Relaxed crystal structures

SnO(SO4) (C2/c), relaxed in HSE06:
{"group": "C2/c", "cell": {"a": 7.03, "b": 8.305, "c": 7.104, "beta": 115.97}, "sites": [["Sn", "4b", 0, 0.5, 0], ["S", "4e", 0, 0.1633, 0.25], ["O", "8f", 0.1708, 0.0604, 0.3953], ["O", "8f", 0.0817, 0.2645, 0.1312], ["O", "4e", 0, 0.5859, 0.25]]}

HgSO4 (Pmn21), relaxed in HSE06:
{"group": "Pmn2_1", "cell": {"a": 6.553, "b": 4.888, "c": 4.932}, "sites": [["Hg", "2a", 0, 0.1756, 0.438], ["S", "2a", 0, 0.6808, -0.0738], ["O", "2a", 0, 0.7121, 0.2212], ["O", "2a", 0, 0.3881, 0.8606], ["O", "4b", 0.1788, 0.8203, 0.8006]]}

Sb2O4(SO4) (P2/c), relaxed in HSE06:
{"group": "P2/c", "cell": {"a": 5.122, "b": 5.121, "c": 12.632, "beta": 115.66}, "sites": [["Sb", "2a", 0, 0, 0], ["Sb", "2b", 0.5, 0.5, 0], ["S", "2f", 0.5, 0.2675, 0.25], ["O", "4g", 0.1369, 0.3107, -0.049], ["O", "4g", 0.6817, 0.1817, 0], ["O", "4g", 0.2532, 0.0994, 0.1786], ["O", "4g", 0.5904, 0.4373, 0.1781]]}

Sb2O4(SO4) (P-1), relaxed in HSE06:
{"group": "P-1", "cell": {"a": 5.072, "b": 5.072, "c": 12.442, "alpha": 89.04, "beta": 115.68, "gamma": 90}, "sites": [["Sb", "1a", 0, 0, 0], ["Sb", "1e", 0.5, 0.5, 0], ["Sb", "1b", 0, 0, 0.5], ["Sb", "1h", 0.5, 0.5, 0.5], ["S", "2i", 0.5085, 0.2653, 0.25], ["O", "2i", 0.1315, 0.3106, -0.0524], ["O", "2i", 0.7238, 0.1857, 0.0374], ["O", "2i", 0.324, 0.0525, 0.1771], ["O", "2i", 0.5391, 0.4826, 0.1761], ["O", "2i", 0.8641, 0.3106, 0.5524], ["O", "2i", 0.3524, 0.1826, 0.5373], ["O", "2i", 0.8027, 0.1557, 0.324], ["O", "2i", 0.3711, 0.3719, 0.3227]]}

Sn13O24(SO4)2 (Cmmm), relaxed in HSE06:
{"group": "Cmmm", "cell": {"a": 13.615, "b": 6.332, "c": 13.458}, "sites": [["Sn", "2a", 0, 0, 0], ["Sn", "8n", 0, 0.2558, 0.2469], ["Sn", "8o", 0.2519, 0, 0.2508], ["Sn", "2d", 0, 0, 0.5], ["Sn", "2c", 0.5, 0, 0.5], ["Sn", "4f", 0.25, 0.25, 0.5], ["S", "4g", 0.1959, 0, 0], ["O", "8p", 0.127, 0.185, 0], ["O", "8o", 0.2571, 0, 0.0883], ["O", "16r", 0.1548, 0.247, 0.2465], ["O", "4k", 0, 0, 0.148], ["O", "4l", 0, 0.5, 0.1559], ["O", "4k", 0, 0, 0.3425], ["O", "4l", 0, 0.5, 0.3502], ["O", "8q", 0.0975, 0.247, 0.5], ["O", "8o", 0.2517, 0, 0.403]]}

TiO(SO4) (Pnma), relaxed in HSE06:
{"group": "Pnma", "cell": {"a": 7.274, "b": 6.389, "c": 7.48}, "sites": [["Ti", "4c", 0.1585, 0.25, 0.2358], ["S", "4c", 0.8751, 0.25, 0.8827], ["O", "4c", 0.7132, 0.25, 1.0016], ["O", "4c", 0.0466, 0.25, 0.9868], ["O", "8d", 0.129, 0.5657, 0.2327], ["O", "4c", 0.3789, 0.25, 0.1802]]}

SnO(SO4) (P212121), relaxed in HSE06:
{"group": "P2_12_12_1", "cell": {"a": 11.198, "b": 5.091, "c": 6.792}, "sites": [["Sn", "4a", 0.0575, 0.2316, 0.407], ["S", "4a", 0.1568, 0.7411, 0.7199], ["O", "4a", 0.0432, 0.8928, 0.2876], ["O", "4a", 0.1064, 0.5472, 0.5844], ["O", "4a", 0.1454, 0.0095, 0.6413], ["O", "4a", 0.2834, 0.6789, 0.7499], ["O", "4a", 0.0962, 0.7212, 0.9102]]}

SnO(SO4) (Pnna), relaxed in HSE06:
{"group": "Pnna", "cell": {"a": 13.182, "b": 10.689, "c": 6.534}, "sites": [["Sn", "4a", 0, 0, 0], ["Sn", "4d", 0.1163, 0.25, 0.25], ["S", "4c", 0.25, 0, 0.1136], ["S", "4d", 0.5772, 0.25, 0.25], ["O", "8e", 0.0119, 0.1398, 0.7702], ["O", "8e", 0.017, 0.118, 0.2169], ["O", "8e", 0.1442, 0.2351, 0.5708], ["O", "8e", 0.1623, 0.5235, 0.5195], ["O", "8e", 0.2335, 0.1106, 0.246]]}

Ga12O17S (Cm), relaxed in r2SCAN:
{"group": "Cm", "cell": {"a": 12.278, "b": 9.228, "c": 5.931, "beta": 103.87}, "sites": [["Ga", "2a", 0.0885, 0, 0.78], ["Ga", "4b", 0.0973, 0.3334, 0.8317], ["Ga", "2a", 0.9144, 0, 0.2294], ["Ga", "4b", 0.9137, 0.3335, 0.2357], ["Ga", "2a", 0.3511, 0, 0.7187], ["Ga", "4b", 0.3499, 0.3335, 0.7133], ["Ga", "2a", 0.6635, 0, 0.3474], ["Ga", "4b", 0.6649, 0.3223, 0.3573], ["S", "2a", 0.2045, 0, 0.119], ["O", "4b", 0.1681, 0.3382, 0.1432], ["O", "2a", 0.8461, 0, 0.9159], ["O", "4b", 0.8525, 0.3298, 0.9179], ["O", "2a", 0.5006, 0, 0.2909], ["O", "4b", 0.5017, 0.3338, 0.2836], ["O", "2a", 0.5131, 0, 0.7736], ["O", "4b", 0.5109, 0.3313, 0.7611], ["O", "2a", 0.833, 0, 0.4634], ["O", "4b", 0.837, 0.3258, 0.4758], ["O", "2a", 0.1826, 0, 0.5801], ["O", "4b", 0.1798, 0.334, 0.5989]]}

Ga10O14S (C2/m), relaxed in r2SCAN:
{"group": "C2/m", "cell": {"a": 12.105, "b": 3.087, "c": 30.255, "beta": 104.68}, "sites": [["Ga", "4i", 0.0817, 0, 0.1716], ["Ga", "4i", 0.0863, 0, 0.3641], ["Ga", "4i", 0.0926, 0, 0.5571], ["Ga", "4i", 0.0998, 0, 0.7505], ["Ga", "4i", 0.1153, 0, 0.9471], ["Ga", "4i", 0.3328, 0, 0.1491], ["Ga", "4i", 0.3363, 0, 0.3429], ["Ga", "4i", 0.3424, 0, 0.5359], ["Ga", "4i", 0.3487, 0, 0.7287], ["Ga", "4i", 0.3606, 0, 0.9205], ["S", "4i", 0.1744, 0, 0.0268], ["O", "4i", 0.157, 0, 0.2322], ["O", "4i", 0.1618, 0, 0.4249], ["O", "4i", 0.1679, 0, 0.6179], ["O", "4i", 0.1758, 0, 0.8113], ["O", "4i", 0.4753, 0, 0.0647], ["O", "4i", 0.4869, 0, 0.2594], ["O", "4i", 0.4936, 0, 0.4527], ["O", "4i", 0.4997, 0, 0.6458], ["O", "4i", 0.5029, 0, 0.8381], ["O", "4i", 0.8181, 0, 0.1038], ["O", "4i", 0.8207, 0, 0.295], ["O", "4i", 0.8267, 0, 0.4879], ["O", "4i", 0.833, 0, 0.6808], ["O", "4i", 0.8421, 0, 0.8754]]}

Ga14O20S (P-1), relaxed in r2SCAN:
{"group": "P-1", "cell": {"a": 7.671, "b": 8.747, "c": 12.216, "alpha": 110.85, "beta": 96.64, "gamma": 83.4}, "sites": [["Ga", "2i", 0.1253, 0.8874, 0.8573], ["Ga", "2i", 0.4245, 0.7824, 0.0177], ["Ga", "2i", 0.7079, 0.6389, 0.161], ["Ga", "2i", 0.9961, 0.5005, 0.3053], ["Ga", "2i", 0.2733, 0.3504, 0.4448], ["Ga", "2i", 0.558, 0.2061, 0.5856], ["Ga", "2i", 0.8457, 0.0656, 0.7291], ["Ga", "2i", 0.2892, 0.1867, 0.1552], ["Ga", "2i", 0.5679, 0.0321, 0.2857], ["Ga", "2i", 0.8519, 0.8925, 0.4279], ["Ga", "2i", 0.1383, 0.7445, 0.5651], ["Ga", "2i", 0.4159, 0.5979, 0.7047], ["Ga", "2i", 0.6986, 0.4603, 0.8477], ["Ga", "2i", 0.9784, 0.3296, -0.0071], ["S", "2i", 0.2082, 0.1344, 0.9576], ["O", "2i", 0.4503, 0.9906, 0.1297], ["O", "2i", 0.74, 0.846, 0.2709], ["O", "2i", 0.0306, 0.7081, 0.4084], ["O", "2i", 0.313, 0.5579, 0.5452], ["O", "2i", 0.5921, 0.415, 0.6882], ["O", "2i", 0.8753, 0.2768, 0.8304], ["O", "2i", 0.106, 0.0824, 0.1916], ["O", "2i", 0.3868, 0.9324, 0.33], ["O", "2i", 0.6748, 0.7888, 0.4716], ["O", "2i", 0.9599, 0.6412, 0.6108], ["O", "2i", 0.2369, 0.4979, 0.7518], ["O", "2i", 0.5251, 0.3578, 0.8971], ["O", "2i", 0.8118, 0.2238, 0.041], ["O", "2i", 0.1256, 0.4023, 0.1738], ["O", "2i", 0.4075, 0.2584, 0.3152], ["O", "2i", 0.6882, 0.1119, 0.4537], ["O", "2i", 0.9752, 0.9684, 0.5962], ["O", "2i", 0.2604, 0.8133, 0.7296], ["O", "2i", 0.5332, 0.6758, 0.8741], ["O", "2i", 0.8325, 0.5332, 0.0249]]}

Ga14O20S (P-1), relaxed in HSE06:
{"group": "P-1", "cell": {"a": 7.68, "b": 8.751, "c": 12.231, "alpha": 110.89, "beta": 96.61, "gamma": 83.34}, "sites": [["Ga", "2i", 0.1253, 0.8877, 0.8576], ["Ga", "2i", 0.4242, 0.7822, 0.0179], ["Ga", "2i", 0.7078, 0.6387, 0.1609], ["Ga", "2i", 0.9961, 0.5, 0.3054], ["Ga", "2i", 0.2731, 0.3498, 0.4449], ["Ga", "2i", 0.5574, 0.2053, 0.5854], ["Ga", "2i", 0.845, 0.0648, 0.729], ["Ga", "2i", 0.2895, 0.1873, 0.1557], ["Ga", "2i", 0.5683, 0.0319, 0.2855], ["Ga", "2i", 0.8521, 0.8925, 0.4277], ["Ga", "2i", 0.1382, 0.7445, 0.5652], ["Ga", "2i", 0.4152, 0.5979, 0.7048], ["Ga", "2i", 0.6979, 0.4603, 0.847], ["Ga", "2i", 0.9771, 0.3295, -0.0082], ["S", "2i", 0.2081, 0.1352, 0.9581], ["O", "2i", 0.45, 0.9903, 0.13], ["O", "2i", 0.7394, 0.8456, 0.271], ["O", "2i", 0.0294, 0.7075, 0.409], ["O", "2i", 0.3114, 0.5572, 0.5458], ["O", "2i", 0.5899, 0.4142, 0.6883], ["O", "2i", 0.8733, 0.2761, 0.8304], ["O", "2i", 0.1057, 0.0823, 0.1913], ["O", "2i", 0.387, 0.9328, 0.3302], ["O", "2i", 0.6747, 0.7895, 0.4719], ["O", "2i", 0.9593, 0.6419, 0.6111], ["O", "2i", 0.2361, 0.4982, 0.7523], ["O", "2i", 0.5247, 0.3581, 0.8973], ["O", "2i", 0.8119, 0.2234, 0.0409], ["O", "2i", 0.1274, 0.4031, 0.175], ["O", "2i", 0.4078, 0.259, 0.3154], ["O", "2i", 0.6884, 0.1125, 0.4538], ["O", "2i", 0.9752, 0.9692, 0.5964], ["O", "2i", 0.2602, 0.8137, 0.7298], ["O", "2i", 0.533, 0.6762, 0.8743], ["O", "2i", 0.8334, 0.5337, 0.0254]]}
